Relaxed structures from a DFT study of Se on Te's site at the intrinsic stacking fault on (111) in CdTe (F-43m)

They can include metastable forms and reference structures, such as a clean host or a free molecule. Learned potentials proposed many of the starting structures, and made any amorphous part.

A guest at one site (Cd60SeTe59), relaxed in r2SCAN:
120
Lattice="13.9106 -8.0313 0 0 16.0625 0 0 0 18.9464" pbc="T T T"
Cd 11.599 -4.02 0.003
Cd 4.64 -0.002 0.003
Cd 2.318 4.02 0.003
Cd 6.947 4.012 0.003
Cd 13.907 8.03 0.003
Cd 2.318 12.056 0.004
Te 6.958 -4.017 2.825
Te 11.606 -4.024 2.846
Te -0.001 0 2.844
Te 4.636 0 2.844
Te 9.275 -0.002 2.824
Te 2.318 4.016 2.844
Te 6.941 4.008 2.846
Te 11.589 4.015 2.824
Te 0 8.035 2.824
Te 4.636 8.035 2.825
Te 9.271 8.03 2.824
Te 2.318 12.064 2.846
Cd 9.275 -5.356 3.775
Cd 2.318 -1.322 3.814
Cd 6.96 -1.341 3.776
Cd 11.595 -1.339 3.774
Cd 0.013 2.669 3.813
Cd 4.623 2.67 3.814
Cd 9.271 2.675 3.774
Cd 13.909 2.68 3.775
Cd 2.317 6.699 3.776
Cd 6.951 6.693 3.775
Cd 11.586 6.69 3.775
Cd 4.637 10.712 3.775
Te 6.96 -1.341 6.616
Te 11.597 -1.338 6.617
Te 9.271 2.673 6.617
Te 13.907 2.681 6.617
Te 2.318 6.699 6.615
Te 6.95 6.694 6.617
Te 11.587 6.69 6.615
Te 4.639 10.713 6.618
Te 9.275 10.703 6.617
Te 2.318 -1.311 6.661
Te 0.022 2.665 6.66
Te 4.612 2.663 6.661
Cd 4.641 -2.674 7.571
Cd 9.279 -2.68 7.564
Cd 6.954 1.336 7.57
Cd 11.592 1.339 7.576
Cd 0.004 5.357 7.572
Cd 4.633 5.355 7.57
Cd 9.268 5.351 7.564
Cd 13.907 5.357 7.57
Cd 2.318 9.376 7.564
Cd 6.955 9.37 7.576
Cd 11.593 9.366 7.571
Cd 2.316 1.339 7.718
Te 11.634 -6.695 10.415
Te 9.282 -2.682 10.409
Te 4.616 -2.638 10.415
Se 2.32 1.339 10.418
Te 6.911 1.336 10.415
Te 11.591 1.339 10.421
Te 0.023 5.317 10.415
Te 4.612 5.319 10.414
Te 9.264 5.349 10.409
Te 2.318 9.381 10.409
Te 6.955 9.37 10.421
Te 0.019 13.424 10.414
Cd 2.317 -1.204 11.315
Cd 0.116 2.608 11.314
Cd 4.523 2.613 11.316
Cd 9.298 -5.363 11.357
Cd 11.613 -1.355 11.356
Cd 6.962 -1.344 11.359
Cd 9.247 2.667 11.357
Cd 2.317 6.703 11.359
Cd 6.933 6.676 11.357
Cd 11.583 6.688 11.358
Cd 0.003 10.735 11.357
Cd 4.633 10.736 11.357
Te 9.28 -5.358 14.203
Te 2.318 -1.314 14.171
Te 6.962 -1.342 14.205
Te 11.599 -1.342 14.202
Te 0.021 2.665 14.17
Te 4.614 2.664 14.171
Te 9.266 2.673 14.202
Te 2.318 6.701 14.205
Te 6.948 6.689 14.203
Te 11.585 6.689 14.204
Te 0 10.717 14.203
Te 4.636 10.717 14.203
Cd 11.609 -6.691 15.137
Cd 4.627 -2.663 15.137
Cd 6.938 1.341 15.137
Cd 11.591 1.339 15.143
Cd 0.006 5.34 15.137
Cd 4.629 5.339 15.137
Cd 6.955 9.37 15.143
Cd 0.009 13.399 15.137
Cd 9.281 -2.681 15.154
Cd 2.316 1.338 15.181
Cd 9.266 5.35 15.154
Cd 2.318 9.379 15.154
Te 11.598 -6.691 17.983
Te 4.632 -2.672 17.983
Te 9.28 -2.681 17.995
Te 2.318 1.339 18.013
Te 6.949 1.34 17.983
Te 11.591 1.339 17.984
Te 0.001 5.349 17.983
Te 4.634 5.349 17.983
Te 9.266 5.35 17.995
Te 2.318 9.378 17.995
Te 6.955 9.37 17.985
Te 0.003 13.39 17.983
Cd 6.952 -4.013 18.929
Cd 9.27 0.002 18.929
Cd 11.595 4.018 18.928
Cd -0.001 8.028 18.928
Cd 4.636 8.028 18.929
Cd 9.276 8.033 18.928

A guest at one site (Cd60SeTe59), relaxed in r2SCAN:
120
Lattice="13.9106 -8.0313 0 0 16.0625 0 0 0 18.9464" pbc="T T T"
Te 6.954 -4.014 2.834
Te 11.593 -4.016 2.834
Te 0.007 0.005 2.811
Te 4.636 0.001 2.83
Te 9.265 0.005 2.811
Te 2.318 4.016 2.83
Te 6.954 4.016 2.83
Te 11.59 4.016 2.834
Te 0 8.03 2.834
Te 4.636 8.022 2.811
Te 9.272 8.03 2.834
Te 2.318 12.048 2.834
Cd 9.273 -5.354 3.778
Cd 2.316 -1.334 3.782
Cd 6.956 -1.334 3.782
Cd 11.582 -1.333 3.768
Cd 0.002 2.674 3.782
Cd 4.636 2.677 3.776
Cd 9.27 2.674 3.782
Cd 2.322 6.692 3.782
Cd 6.95 6.692 3.782
Cd 11.6 6.698 3.768
Cd -0.001 10.709 3.778
Cd 4.636 10.698 3.768
Te 9.273 -5.354 6.62
Te 2.318 -1.328 6.625
Te 6.954 -1.328 6.625
Te 11.587 -1.336 6.611
Te 0.008 2.673 6.625
Te 4.636 2.677 6.62
Te 9.264 2.673 6.625
Te 2.326 6.688 6.625
Te 6.946 6.688 6.625
Te 11.595 6.695 6.611
Te -0.001 10.709 6.62
Te 4.636 10.704 6.611
Cd 11.593 -6.691 7.569
Cd 9.271 -2.676 7.569
Cd 13.907 -2.675 7.56
Cd 2.33 1.346 7.601
Cd 6.942 1.346 7.601
Cd 11.589 1.34 7.569
Cd 4.636 5.34 7.601
Cd 9.276 5.356 7.561
Cd 2.318 9.368 7.569
Cd 6.955 9.368 7.569
Cd 0.001 13.387 7.569
Cd 4.636 13.382 7.56
Te 11.594 -6.689 10.415
Te 9.269 -2.676 10.415
Te 13.905 -2.674 10.407
Te 11.589 1.342 10.415
Te 9.278 5.357 10.407
Te 2.316 9.366 10.415
Te 6.956 9.366 10.415
Te 0.003 13.387 10.415
Te 4.636 13.38 10.407
Te 2.34 1.352 10.452
Te 6.931 1.352 10.452
Te 4.636 5.328 10.452
Cd 9.273 -5.354 11.369
Cd 2.323 -1.34 11.366
Cd 6.949 -1.34 11.366
Cd 11.588 -1.337 11.364
Cd 0.001 2.682 11.366
Cd 9.272 2.682 11.366
Cd 2.314 6.689 11.366
Cd 6.958 6.689 11.366
Cd 11.594 6.695 11.364
Cd -0.001 10.709 11.369
Cd 4.636 10.705 11.364
Cd 4.635 2.677 11.507
Te 9.273 -5.354 14.215
Te 2.34 -1.303 14.21
Te 6.931 -1.303 14.209
Te 11.583 -1.333 14.209
Te 0.041 2.679 14.21
Se 4.636 2.677 14.206
Te 9.23 2.68 14.21
Te 2.337 6.655 14.21
Te 6.935 6.655 14.21
Te 11.6 6.698 14.209
Te -0.001 10.708 14.215
Te 4.636 10.699 14.209
Cd 11.615 -6.681 15.149
Cd 9.251 -2.662 15.149
Cd 2.433 1.406 15.1
Cd 6.839 1.406 15.1
Cd 11.567 1.351 15.149
Cd 4.636 5.221 15.1
Cd 2.32 9.344 15.149
Cd 6.953 9.344 15.149
Cd 0.021 13.4 15.149
Cd 13.903 -2.673 15.151
Cd 9.28 5.358 15.152
Cd 4.636 13.378 15.151
Te 11.595 -6.688 17.99
Te 4.636 -2.677 17.994
Te 9.267 -2.675 17.99
Te 11.587 1.343 17.99
Te 2.34 1.351 17.951
Te 6.932 1.352 17.951
Te 4.636 5.329 17.951
Te -0.001 5.354 17.994
Te 9.273 5.354 17.994
Te 2.316 9.364 17.99
Te 6.956 9.364 17.99
Te 0.005 13.387 17.99
Cd 11.589 -4.011 18.94
Cd 0.02 0.012 18.91
Cd 4.636 0.004 18.937
Cd 9.252 0.012 18.909
Cd 13.905 0 18.94
Cd 2.321 4.014 18.937
Cd 6.951 4.014 18.937
Cd 11.593 4.02 18.94
Cd 4.636 8.008 18.91
Cd 9.278 8.031 18.94
Cd 2.32 12.043 18.94
Cd 6.952 12.043 18.94

A guest at one site (Cd60SeTe59), relaxed in r2SCAN:
120
Lattice="13.9106 -8.0313 0 0 16.0625 0 0 0 18.9464" pbc="T T T"
Cd 4.636 0.015 0.026
Cd 2.331 4.008 0.025
Cd 6.942 4.009 0.025
Te 6.956 -4.014 2.832
Te 11.593 -4.018 2.832
Te 0 0.001 2.833
Te 9.273 0.001 2.833
Te 11.591 4.014 2.832
Te 0.002 8.032 2.832
Te 4.637 8.031 2.833
Te 9.271 8.032 2.832
Te 2.316 12.049 2.832
Te 4.636 0.029 2.871
Te 2.343 4.002 2.871
Te 6.93 4.001 2.871
Cd 9.273 -5.354 3.785
Cd 2.321 -1.339 3.78
Cd 6.952 -1.339 3.78
Cd 11.592 -1.338 3.774
Cd 0.001 2.68 3.78
Cd 9.272 2.68 3.78
Cd 2.316 6.691 3.78
Cd 6.957 6.691 3.78
Cd 11.591 6.693 3.774
Cd 0 10.709 3.785
Cd 4.636 10.709 3.774
Cd 4.636 2.678 3.928
Te 9.273 -5.354 6.627
Te 2.337 -1.3 6.62
Te 6.936 -1.3 6.62
Te 11.586 -1.335 6.615
Te 0.042 2.675 6.619
Se 4.637 2.677 6.623
Te 9.231 2.675 6.619
Te 2.341 6.658 6.62
Te 6.932 6.658 6.62
Te 11.597 6.696 6.615
Te 0 10.709 6.627
Te 4.637 10.702 6.615
Cd 2.434 1.406 7.522
Cd 6.839 1.406 7.522
Cd 4.636 5.221 7.522
Cd 11.615 -6.685 7.563
Cd 9.255 -2.66 7.563
Cd 13.907 -2.675 7.557
Cd 11.568 1.347 7.563
Cd 9.277 5.356 7.557
Cd 2.323 9.346 7.563
Cd 6.95 9.346 7.563
Cd 0.018 13.402 7.563
Cd 4.637 13.382 7.557
Te 11.598 -6.691 10.409
Te 9.269 -2.673 10.409
Te 13.907 -2.675 10.404
Te 11.586 1.341 10.409
Te 2.34 1.351 10.377
Te 6.933 1.351 10.377
Te 4.637 5.33 10.377
Te 9.276 5.356 10.404
Te 2.319 9.364 10.409
Te 6.954 9.364 10.409
Te 0.004 13.39 10.409
Te 4.637 13.382 10.404
Cd 2.325 -1.324 11.346
Cd 6.949 -1.324 11.346
Cd 0.015 2.676 11.346
Cd 9.257 2.676 11.346
Cd 2.327 6.68 11.346
Cd 6.946 6.68 11.346
Cd 9.273 -5.354 11.355
Cd 11.591 -1.338 11.363
Cd 4.636 2.678 11.391
Cd 11.593 6.694 11.363
Cd 0 10.709 11.355
Cd 4.637 10.707 11.363
Te 9.273 -5.354 14.201
Te 2.318 -1.332 14.196
Te 6.955 -1.332 14.196
Te 11.599 -1.343 14.209
Te 0.005 2.674 14.196
Te 4.637 2.677 14.226
Te 9.268 2.674 14.196
Te 2.323 6.69 14.196
Te 6.95 6.69 14.196
Te 11.584 6.689 14.209
Te 0 10.709 14.201
Te 4.637 10.718 14.208
Cd 11.594 -6.692 15.146
Cd 9.272 -2.675 15.146
Cd 11.59 1.339 15.146
Cd 2.319 9.368 15.146
Cd 6.954 9.368 15.146
Cd 0.001 13.388 15.146
Cd 4.637 -2.664 15.158
Cd 2.315 1.337 15.164
Cd 6.958 1.337 15.164
Cd 0.01 5.348 15.158
Cd 9.263 5.348 15.158
Cd 4.637 5.358 15.164
Te 4.636 -2.661 18.003
Te 9.276 -2.677 17.988
Te 2.317 1.338 18.005
Te 6.955 1.339 18.005
Te 11.593 1.337 17.988
Te 0.014 5.346 18.003
Te 9.259 5.346 18.003
Te 4.636 5.355 18.005
Te 13.908 5.354 17.988
Te 2.319 9.372 17.988
Te 6.954 9.372 17.988
Te 11.59 9.368 17.988
Cd 6.955 -4.012 18.936
Cd 11.594 -4.017 18.936
Cd 9.277 -0.002 18.941
Cd 11.589 4.015 18.936
Cd 0.002 8.03 18.936
Cd 4.636 8.036 18.941
Cd 9.271 8.03 18.936
Cd 13.906 8.029 18.941
Cd 2.318 12.05 18.936

A guest at one site (Cd60SeTe59), relaxed in r2SCAN:
120
Lattice="13.9106 -8.0313 0 0 16.0625 0 0 0 18.9464" pbc="T T T"
Te 6.948 -4.013 2.83
Te 11.591 -4.015 2.83
Te 0.021 0.012 2.791
Te 4.614 0.013 2.791
Te 9.267 0.003 2.83
Te 13.909 -0.006 2.83
Te 2.317 3.99 2.79
Te 6.955 4.016 2.829
Te 11.597 4.019 2.83
Te 4.636 8.024 2.829
Te 9.278 8.035 2.83
Te 2.318 12.046 2.83
Cd 9.271 -5.349 3.777
Cd 2.318 -1.337 3.775
Cd 6.932 -1.326 3.753
Cd 11.586 -1.339 3.776
Cd 0.002 2.674 3.774
Cd 4.634 2.677 3.773
Cd 9.275 2.681 3.776
Cd 2.317 6.668 3.752
Cd 6.96 6.692 3.776
Cd 11.612 6.705 3.753
Cd 0.002 10.704 3.776
Cd 4.633 10.703 3.777
Te 9.274 -5.353 6.619
Te 2.318 -1.338 6.614
Te 6.945 -1.333 6.602
Te 11.591 -1.339 6.618
Te 0 2.677 6.614
Te 4.635 2.677 6.613
Te 9.272 2.678 6.618
Te 2.318 6.681 6.601
Te 6.955 6.692 6.618
Te 11.601 6.699 6.602
Te 0 10.709 6.618
Te 4.635 10.709 6.618
Cd 11.594 -6.692 7.573
Cd 4.634 -2.675 7.574
Cd 9.263 -2.671 7.559
Cd 2.317 1.339 7.564
Cd 6.952 1.34 7.572
Cd 11.591 1.339 7.567
Cd 0 5.352 7.573
Cd 4.636 5.351 7.572
Cd 9.282 5.36 7.559
Cd 2.318 9.359 7.559
Cd 6.955 9.37 7.567
Cd 0.001 13.387 7.573
Te 11.599 -6.688 10.421
Te 4.628 -2.673 10.421
Te 9.269 -2.675 10.407
Te 2.319 1.339 10.411
Te 6.946 1.343 10.42
Te 11.592 1.339 10.413
Te -0.001 5.345 10.42
Te 4.636 5.345 10.419
Te 9.276 5.356 10.407
Te 2.318 9.365 10.407
Te 6.955 9.37 10.413
Te 0.007 13.39 10.421
Cd 9.274 -5.352 11.363
Cd 2.317 -1.324 11.392
Cd 6.952 -1.338 11.365
Cd 11.59 -1.34 11.362
Cd 0.011 2.669 11.391
Cd 4.625 2.671 11.394
Cd 9.272 2.678 11.362
Cd 2.317 6.691 11.365
Cd 6.955 6.691 11.361
Cd 11.593 6.693 11.366
Cd 0.001 10.708 11.362
Cd 4.634 10.708 11.362
Te 9.273 -5.355 14.209
Te 2.318 -1.311 14.243
Te 6.953 -1.337 14.21
Te 11.591 -1.339 14.209
Te 0.023 2.664 14.242
Te 4.61 2.662 14.243
Te 9.272 2.678 14.208
Te 2.318 6.69 14.21
Te 6.955 6.693 14.208
Te 11.594 6.694 14.21
Te -0.001 10.708 14.209
Te 4.635 10.709 14.209
Cd 11.592 -6.689 15.157
Cd 9.271 -2.677 15.155
Cd 13.907 -2.679 15.155
Cd 6.953 1.344 15.155
Cd 11.591 1.338 15.16
Cd 4.64 5.35 15.154
Cd 9.275 5.356 15.154
Cd 2.317 9.367 15.154
Cd 6.954 9.37 15.161
Cd 0.003 13.384 15.157
Cd 4.633 13.384 15.156
Cd 2.314 1.337 15.298
Te 11.632 -6.694 17.996
Te 9.266 -2.673 17.996
Te 4.614 -2.643 17.995
Se 2.319 1.338 17.992
Te 6.912 1.338 17.994
Te 11.591 1.338 18.002
Te 0.019 5.318 17.995
Te 4.614 5.318 17.994
Te 9.279 5.357 17.995
Te 2.317 9.361 17.995
Te 6.955 9.37 18.002
Te 0.019 13.423 17.996
Cd 6.934 -4 18.936
Cd 11.586 -4.014 18.934
Cd 9.248 0.012 18.935
Cd 0.117 0.069 18.888
Cd 4.522 0.064 18.889
Cd 2.316 3.883 18.888
Cd 6.957 4.018 18.933
Cd 11.612 4.031 18.935
Cd 0.002 8.006 18.935
Cd 4.633 8.005 18.935
Cd 9.296 8.041 18.936
Cd 2.316 12.041 18.934

A guest at one site (Cd60SeTe59), relaxed in r2SCAN:
120
Lattice="13.9106 -8.0313 0 0 16.0625 0 0 0 18.9464" pbc="T T T"
Cd 9.273 0 0
Cd 4.636 8.032 0
Cd -0.001 0.001 0.139
Te 11.613 -4.05 2.834
Te 6.948 -4.012 2.832
Se -0.001 0 2.833
Te 4.594 -0.001 2.834
Te 9.273 0 2.84
Te 2.296 3.98 2.834
Te 6.961 4.02 2.832
Te 11.611 4.053 2.834
Te -0.001 8.024 2.832
Te 4.636 8.032 2.84
Te 9.314 8.03 2.834
Te 2.298 12.084 2.833
Cd 2.202 -1.271 3.728
Cd -0.001 2.544 3.728
Cd 11.707 6.76 3.728
Cd 9.27 -5.352 3.77
Cd 11.595 -1.363 3.774
Cd 6.931 -1.328 3.773
Cd 4.64 2.68 3.77
Cd 9.293 2.692 3.773
Cd 2.315 6.668 3.773
Cd 6.978 6.702 3.774
Cd -0.001 10.705 3.77
Cd 4.616 10.724 3.773
Te 9.275 -5.355 6.613
Te 2.296 -1.325 6.578
Te 6.95 -1.333 6.615
Te 11.59 -1.344 6.615
Te -0.001 2.652 6.578
Te 4.635 2.677 6.613
Te 9.28 2.679 6.615
Te 2.32 6.687 6.615
Te 6.959 6.698 6.615
Te 11.613 6.706 6.578
Te 0 10.71 6.613
Te 4.63 10.71 6.615
Cd 4.616 -2.665 7.54
Cd -0.001 5.332 7.54
Cd 9.293 5.366 7.541
Cd 11.595 -6.694 7.567
Cd 9.267 -2.68 7.566
Cd 2.315 1.337 7.567
Cd 6.955 1.345 7.566
Cd 11.597 1.336 7.566
Cd 4.642 5.352 7.566
Cd 2.313 9.367 7.566
Cd 6.955 9.377 7.566
Cd -0.001 13.389 7.567
Te 11.592 -6.692 10.411
Te 4.627 -2.672 10.393
Te 9.27 -2.679 10.412
Te 2.317 1.339 10.411
Te 6.953 1.343 10.413
Te 11.595 1.338 10.413
Te -0.001 5.345 10.393
Te 4.639 5.352 10.413
Te 9.282 5.36 10.393
Te 2.314 9.369 10.413
Te 6.956 9.374 10.412
Te -0.001 13.386 10.411
Cd 9.276 -5.355 11.373
Cd 2.316 -1.337 11.367
Cd 6.948 -1.339 11.355
Cd 11.595 -1.343 11.355
Cd -0.001 2.675 11.367
Cd 4.633 2.676 11.374
Cd 9.276 2.683 11.355
Cd 2.314 6.688 11.355
Cd 6.961 6.693 11.355
Cd 11.594 6.694 11.367
Cd -0.001 10.712 11.373
Cd 4.633 10.715 11.355
Te 9.286 -5.361 14.221
Te 2.317 -1.338 14.214
Te 6.955 -1.341 14.202
Te 11.593 -1.336 14.202
Te -0.001 2.677 14.214
Te 4.623 2.67 14.221
Te 9.271 2.679 14.202
Te 2.316 6.695 14.202
Te 6.954 6.691 14.202
Te 11.592 6.693 14.214
Te -0.001 10.724 14.221
Te 4.638 10.71 14.202
Cd 11.606 -6.7 15.184
Cd 4.638 -2.678 15.156
Cd 9.275 -2.677 15.151
Cd 2.304 1.331 15.184
Cd 6.953 1.337 15.151
Cd 11.591 1.341 15.151
Cd -0.001 5.357 15.156
Cd 4.634 5.354 15.151
Cd 9.271 5.353 15.156
Cd 2.319 9.372 15.151
Cd 6.956 9.369 15.151
Cd -0.001 13.402 15.184
Te 11.616 -6.706 18.031
Te 4.635 -2.676 17.995
Te 9.274 -2.676 17.994
Te 2.293 1.325 18.031
Te 6.954 1.337 17.994
Te 11.59 1.34 17.994
Te -0.001 5.353 17.995
Te 4.635 5.355 17.994
Te 9.275 5.355 17.995
Te 2.319 9.371 17.994
Te 6.955 9.369 17.993
Te -0.001 13.414 18.031
Cd 6.954 -4.015 18.938
Cd 11.589 -4.018 18.941
Cd 4.635 0.004 18.941
Cd 2.321 4.013 18.942
Cd 6.955 4.016 18.938
Cd 11.595 4.015 18.942
Cd -0.001 8.031 18.938
Cd 9.274 8.035 18.941
Cd 2.314 12.046 18.941
